Relaxed crystal structures

Cs2AgNiF6 (Pmc21), relaxed in r2SCAN+U:
{"group": "Pmc2_1", "cell": {"a": 4.237, "b": 12.395, "c": 6.168}, "sites": [["Cs", "2b", 0.5, 0.1321, 0.011], ["Cs", "2b", 0.5, 0.3782, 0.4686], ["Ag", "2a", 0, 0.1354, 0.5144], ["Ni", "2a", 0, 0.3859, 0.9725], ["F", "2a", 0, 0.0121, 0.2872], ["F", "2a", 0, 0.2621, 0.7471], ["F", "2a", 0, 0.2736, 0.1974], ["F", "2a", 0, 0.5034, 0.2208], ["F", "2b", 0.5, 0.1304, 0.5152], ["F", "2b", 0.5, 0.3836, 0.9679]]}

Cs2AgNiF6 (P4/mmm), relaxed in HSE06:
{"group": "P4/mmm", "cell": {"a": 4.226, "c": 9.296}, "sites": [["Cs", "2g", 0, 0, 0.2686], ["Ag", "1c", 0.5, 0.5, 0], ["Ni", "1d", 0.5, 0.5, 0.5], ["F", "2e", 0, 0.5, 0.5], ["F", "2f", 0, 0.5, 0], ["F", "2h", 0.5, 0.5, 0.2848]]}

Cs2AgNiF6 (Cmcm), relaxed in r2SCAN+U:
{"group": "Cmcm", "cell": {"a": 9.218, "b": 11.899, "c": 5.941}, "sites": [["Cs", "8g", 0.2464, 0.125, 0.25], ["Ag", "4c", 0, 0.3706, 0.25], ["Ni", "4c", 0, 0.8802, 0.25], ["F", "4a", 0, 0, 0], ["F", "4b", 0, 0.5, 0], ["F", "8f", 0, 0.2455, 0.5064], ["F", "8g", 0.2119, 0.8758, 0.25]]}

Cs2AgNiF6 (Pmma), relaxed in r2SCAN+U:
{"group": "Pmma", "cell": {"a": 6.096, "b": 4.275, "c": 12.237}, "sites": [["Cs", "2e", 0.25, 0, 0.1227], ["Cs", "2e", 0.25, 0, 0.6322], ["Ag", "2f", 0.25, 0.5, 0.3681], ["Ni", "2f", 0.25, 0.5, 0.8838], ["F", "2b", 0, 0.5, 0], ["F", "2d", 0, 0.5, 0.5], ["F", "2e", 0.25, 0, 0.3737], ["F", "2e", 0.25, 0, 0.8819], ["F", "4j", 0.0207, 0.5, 0.7654]]}

Cs2AgNiF6 (Cmmm), relaxed in r2SCAN+U:
{"group": "Cmmm", "cell": {"a": 9.195, "b": 8.371, "c": 4.231}, "sites": [["Cs", "4f", 0.25, 0.25, 0.5], ["Ag", "2a", 0, 0, 0], ["Ni", "2b", 0.5, 0, 0], ["F", "4g", 0.287, 0, 0], ["F", "4i", 0, 0.2535, 0], ["F", "2d", 0, 0, 0.5], ["F", "2c", 0.5, 0, 0.5]]}

Cs2AgNiF6 (C2/m), relaxed in r2SCAN+U:
{"group": "C2/m", "cell": {"a": 11.002, "b": 6.104, "c": 10.755, "beta": 107.3}, "sites": [["Cs", "4i", 0.1347, 0, 0.3855], ["Cs", "4i", 0.2856, 0, 0.8557], ["Ag", "4i", 0.5879, 0, 0.7801], ["Ni", "2a", 0, 0, 0], ["Ni", "2d", 0, 0.5, 0.5], ["F", "4i", 0.3791, 0, 0.6037], ["F", "8j", 0.6056, 0.2219, 0.6311], ["F", "4i", 0.8245, 0, 0.8884], ["F", "8j", 0.5468, 0.259, 0.893]]}
